Relaxed structures: P4/nmm BiOBr(001) on F-43m ZnTe(100)

5 cells of BiOBr(001) on 4 of ZnTe(100), with [2-10] along [01-1]; the film is strained by −2.0% and −2.0% in the plane and +3.2% along its normal. The learned potential PET-MAD placed the film on the substrate, for up to three pairs of terminations. DFT then relaxed up to 6 Å on each side of the interface, with the rest of the substrate held and the rest of the film rigid, and the same atoms of each slab alone.

The interface (30 Bi, 30 Br, 30 O, 24 Te and 24 Zn atoms), relaxed in r2SCAN+rVV10:
138
Lattice="0 8.606 0 -8.606 0 0 0 0 56" pbc="T T F"
Zn -0.003 0.005 7.337
Zn -4.306 4.308 7.337
Te -4.299 1.874 7.381
Te -8.604 2.439 7.384
Te -8.602 6.177 7.381
Te -4.301 6.742 7.384
Zn -6.45 2.152 8.974
Zn -2.15 2.154 8.976
Zn -6.452 6.457 8.976
Zn -2.147 6.455 8.974
Te -6.468 0.002 10.511
Te -2.138 0 10.511
Te -6.441 4.303 10.511
Te -2.165 4.304 10.511
Zn -4.303 0 12.036
Zn 0 0 12.036
Zn -4.303 4.303 12.036
Zn 0 4.303 12.036
Te -4.303 2.151 13.557
Te 0 2.151 13.557
Te -4.303 6.455 13.557
Te 0 6.455 13.557
Zn -6.455 2.151 15.079
Zn -2.151 2.151 15.079
Zn -6.455 6.455 15.079
Zn -2.151 6.455 15.079
Te -6.455 0 16.6
Te -2.151 0 16.6
Te -6.455 4.303 16.6
Te -2.151 4.303 16.6
Zn -4.303 0 18.121
Zn 0 0 18.121
Zn -4.303 4.303 18.121
Zn 0 4.303 18.121
Te -4.321 2.136 19.639
Te -8.591 2.167 19.64
Te -8.584 6.44 19.628
Te -4.324 6.468 19.628
Zn -2.154 2.156 21.139
Zn -2.151 6.457 21.109
Zn -6.457 2.147 21.209
Zn -6.454 6.45 21.2
Te -2.397 4.324 22.692
Te -1.908 8.595 22.688
Te -6.122 4.303 22.785
Te -6.789 8.594 22.786
Zn -8.567 4.361 22.958
Zn -4.343 8.546 22.957
Br -6.439 2.094 26.219
Br -8.197 5.544 26.172
Br -4.685 7.247 26.166
Br -1.251 0.396 26.282
Br -3.02 3.781 26.28
Bi -3.856 1.232 27.834
Bi -0.417 2.948 27.836
Bi -5.579 4.664 27.82
Bi -2.136 6.394 27.826
Bi -7.299 8.123 27.82
O -5.579 0.366 29.1
O -8.155 1.229 29.1
O -2.136 2.09 29.11
O -4.724 2.952 29.099
O -7.299 3.815 29.1
O -1.277 4.678 29.104
O -3.864 5.532 29.093
O -6.44 6.394 29.089
O -0.409 7.255 29.093
O -2.997 8.108 29.104
Bi -1.276 0.364 30.368
Bi -6.439 2.09 30.37
Bi -2.997 3.816 30.368
Bi -8.156 5.537 30.364
Bi -4.722 7.25 30.364
Br -3.858 1.23 31.964
Br -0.415 2.951 31.964
Br -5.579 4.672 31.964
Br -2.137 6.393 31.964
Br -7.3 8.114 31.964
Br -1.276 0.372 34.623
Br -6.44 2.093 34.623
Br -2.997 3.815 34.623
Br -8.161 5.536 34.623
Br -4.718 7.257 34.623
Bi -3.86 1.232 36.217
Bi -0.417 2.954 36.217
Bi -5.581 4.675 36.217
Bi -2.139 6.396 36.217
Bi -7.302 8.117 36.217
O -5.582 0.371 37.495
O -8.162 1.232 37.495
O -2.139 2.092 37.495
O -4.72 2.953 37.495
O -7.303 3.814 37.495
O -1.278 4.674 37.495
O -3.86 5.535 37.495
O -6.441 6.395 37.495
O -0.418 7.256 37.495
O -2.999 8.116 37.495
Bi -1.275 0.372 38.773
Bi -6.438 2.094 38.773
Bi -2.996 3.815 38.773
Bi -8.159 5.536 38.773
Bi -4.717 7.257 38.773
Br -3.858 1.23 40.37
Br -0.415 2.951 40.37
Br -5.579 4.672 40.37
Br -2.137 6.393 40.37
Br -7.3 8.114 40.37
Br -1.276 0.372 43.029
Br -6.44 2.093 43.029
Br -2.997 3.815 43.029
Br -8.161 5.536 43.029
Br -4.718 7.257 43.029
Bi -3.861 1.234 44.613
Bi -0.418 2.956 44.613
Bi -5.582 4.677 44.613
Bi -2.139 6.398 44.613
Bi -7.303 8.119 44.613
O -5.583 0.375 45.886
O -8.162 1.232 45.889
O -2.141 2.096 45.886
O -4.72 2.954 45.889
O -7.304 3.817 45.886
O -1.277 4.675 45.889
O -3.862 5.539 45.886
O -6.441 6.396 45.889
O -0.42 7.26 45.886
O -2.999 8.117 45.889
Bi -1.279 0.374 47.157
Bi -6.442 2.095 47.157
Bi -3 3.817 47.157
Bi -8.164 5.538 47.157
Bi -4.721 7.259 47.157
Br -3.86 1.233 48.783
Br -0.418 2.954 48.783
Br -5.581 4.676 48.783
Br -2.139 6.397 48.783
Br -7.302 8.118 48.783

The strained slab of P4/nmm BiOBr(001) alone (30 Bi, 30 Br and 30 O atoms), relaxed in r2SCAN+rVV10:
90
Lattice="0 8.606 0 -8.606 0 0 0 0 35.84" pbc="T T F"
Br -1.273 0.369 6.637
Br -6.437 2.09 6.637
Br -2.995 3.811 6.637
Br -8.159 5.532 6.637
Br -4.716 7.254 6.636
Bi -3.855 1.229 8.255
Bi -0.412 2.95 8.255
Bi -5.576 4.672 8.255
Bi -2.134 6.393 8.255
Bi -7.297 8.114 8.255
O -5.576 0.368 9.525
O -8.158 1.229 9.524
O -2.134 2.09 9.524
O -4.715 2.95 9.524
O -7.297 3.812 9.525
O -1.272 4.672 9.524
O -3.855 5.533 9.525
O -6.437 6.393 9.524
O -0.412 7.253 9.525
O -2.994 8.114 9.525
Bi -1.273 0.369 10.794
Bi -6.437 2.09 10.794
Bi -2.994 3.811 10.794
Bi -8.158 5.532 10.795
Bi -4.716 7.253 10.795
Br -3.855 1.229 12.388
Br -0.412 2.95 12.388
Br -5.576 4.672 12.388
Br -2.133 6.393 12.388
Br -7.297 8.114 12.388
Br -1.273 0.372 15.047
Br -6.436 2.093 15.047
Br -2.994 3.814 15.047
Br -8.158 5.535 15.047
Br -4.715 7.257 15.047
Bi -3.856 1.232 16.642
Bi -0.414 2.953 16.642
Bi -5.578 4.675 16.642
Bi -2.135 6.396 16.642
Bi -7.299 8.117 16.642
O -5.578 0.371 17.92
O -8.159 1.231 17.92
O -2.136 2.092 17.92
O -4.717 2.953 17.92
O -7.299 3.813 17.92
O -1.274 4.674 17.92
O -3.857 5.535 17.92
O -6.438 6.395 17.92
O -0.415 7.256 17.92
O -2.995 8.116 17.92
Bi -1.271 0.372 19.197
Bi -6.435 2.093 19.197
Bi -2.993 3.814 19.197
Bi -8.156 5.536 19.197
Bi -4.714 7.257 19.197
Br -3.855 1.229 20.794
Br -0.412 2.95 20.794
Br -5.576 4.672 20.794
Br -2.133 6.393 20.794
Br -7.297 8.114 20.794
Br -1.273 0.372 23.453
Br -6.436 2.093 23.453
Br -2.994 3.814 23.453
Br -8.158 5.535 23.453
Br -4.715 7.257 23.453
Bi -3.857 1.234 25.037
Bi -0.415 2.955 25.037
Bi -5.578 4.676 25.037
Bi -2.136 6.398 25.037
Bi -7.3 8.119 25.037
O -5.58 0.375 26.311
O -8.159 1.232 26.313
O -2.138 2.096 26.311
O -4.716 2.953 26.313
O -7.301 3.817 26.311
O -1.274 4.675 26.313
O -3.859 5.538 26.311
O -6.438 6.396 26.313
O -0.416 7.26 26.311
O -2.995 8.117 26.313
Bi -1.275 0.374 27.581
Bi -6.439 2.095 27.581
Bi -2.997 3.816 27.581
Bi -8.16 5.538 27.581
Bi -4.718 7.259 27.581
Br -3.857 1.233 29.207
Br -0.414 2.954 29.207
Br -5.578 4.675 29.207
Br -2.136 6.396 29.207
Br -7.299 8.118 29.207

The interface (30 Bi, 30 Br, 30 O, 24 Te and 24 Zn atoms), relaxed in r2SCAN+rVV10:
138
Lattice="0 8.606 0 -8.606 0 0 0 0 60.48" pbc="T T F"
Te -4.298 2.135 7.891
Te -8.601 6.438 7.891
Zn -5.872 2.158 9.817
Zn -2.727 2.161 9.822
Zn -7.03 6.464 9.822
Zn -1.569 6.461 9.817
Te -6.455 0.009 11.213
Te -2.15 0.004 11.211
Te -6.453 4.307 11.211
Te -2.152 4.312 11.213
Zn -8.605 4.281 12.749
Zn -4.302 8.584 12.749
Zn 0 0.021 12.752
Zn -4.303 4.324 12.752
Te -4.303 2.151 14.263
Te 0 2.151 14.263
Te -4.303 6.455 14.263
Te 0 6.455 14.263
Zn -6.455 2.151 15.785
Zn -2.151 2.151 15.785
Zn -6.455 6.455 15.785
Zn -2.151 6.455 15.785
Te -6.455 0 17.306
Te -2.151 0 17.306
Te -6.455 4.303 17.306
Te -2.151 4.303 17.306
Zn -4.303 0 18.827
Zn 0 0 18.827
Zn -4.303 4.303 18.827
Zn 0 4.303 18.827
Te -4.303 2.151 20.349
Te 0 2.151 20.349
Te -4.303 6.455 20.349
Te 0 6.455 20.349
Zn -6.435 2.141 21.862
Zn -2.172 2.147 21.867
Zn -6.476 6.459 21.864
Zn -2.129 6.463 21.868
Te -2.131 0.003 23.418
Te -6.475 4.298 23.383
Te -2.165 4.304 23.395
Te -6.443 8.604 23.409
Zn -8.58 0.6 24.828
Zn -0.018 3.736 24.801
Zn -4.33 4.867 24.784
Zn -4.285 8.008 24.807
Te -8.583 2.187 26.743
Te -4.338 6.422 26.719
Br -8.235 0.473 30.047
Br -4.794 2.219 30.007
Br -1.357 3.958 30.022
Br -6.524 5.657 30.028
Br -3.054 7.407 30.063
Bi -2.215 1.361 31.645
Bi -7.375 3.087 31.642
Bi -3.932 4.802 31.645
Bi -0.489 6.524 31.646
Bi -5.656 8.247 31.647
O -3.934 0.505 32.916
O -6.514 1.362 32.913
O -0.491 2.224 32.914
O -3.076 3.086 32.914
O -5.656 3.942 32.91
O -8.234 4.8 32.917
O -2.213 5.663 32.918
O -4.794 6.524 32.916
O -7.374 7.385 32.92
O -1.351 8.249 32.919
Bi -8.238 0.503 34.184
Bi -4.796 2.222 34.184
Bi -1.35 3.943 34.185
Bi -6.514 5.666 34.185
Bi -3.072 7.385 34.184
Br -2.212 1.362 35.78
Br -7.376 3.083 35.78
Br -3.933 4.804 35.78
Br -0.491 6.525 35.78
Br -5.655 8.246 35.78
Br -8.236 0.504 38.439
Br -4.794 2.225 38.439
Br -1.352 3.947 38.439
Br -6.515 5.668 38.439
Br -3.073 7.389 38.439
Bi -2.214 1.365 40.034
Bi -7.378 3.086 40.034
Bi -3.935 4.807 40.034
Bi -0.493 6.528 40.034
Bi -5.657 8.249 40.034
O -3.936 0.503 41.312
O -6.517 1.364 41.312
O -0.493 2.225 41.312
O -3.074 3.085 41.312
O -5.657 3.946 41.312
O -8.238 4.806 41.312
O -2.215 5.667 41.312
O -4.795 6.527 41.312
O -7.378 7.388 41.312
O -1.353 8.248 41.312
Bi -8.235 0.504 42.589
Bi -4.793 2.226 42.589
Bi -1.35 3.947 42.589
Bi -6.514 5.668 42.589
Bi -3.071 7.389 42.589
Br -2.212 1.362 44.186
Br -7.376 3.083 44.186
Br -3.933 4.804 44.186
Br -0.491 6.525 44.186
Br -5.655 8.246 44.186
Br -8.236 0.504 46.845
Br -4.794 2.225 46.845
Br -1.352 3.947 46.845
Br -6.515 5.668 46.845
Br -3.073 7.389 46.845
Bi -2.215 1.367 48.429
Bi -7.378 3.088 48.429
Bi -3.936 4.809 48.429
Bi -0.494 6.53 48.429
Bi -5.657 8.251 48.429
O -3.938 0.507 49.703
O -6.517 1.365 49.705
O -0.495 2.228 49.703
O -3.074 3.086 49.705
O -5.659 3.95 49.703
O -8.238 4.807 49.705
O -2.216 5.671 49.703
O -4.795 6.528 49.705
O -7.38 7.392 49.703
O -1.353 8.249 49.705
Bi -8.239 0.506 50.973
Bi -4.797 2.228 50.973
Bi -1.354 3.949 50.973
Bi -6.518 5.67 50.973
Bi -3.076 7.391 50.973
Br -2.215 1.365 52.599
Br -7.378 3.087 52.599
Br -3.936 4.808 52.599
Br -0.493 6.529 52.599
Br -5.657 8.25 52.599
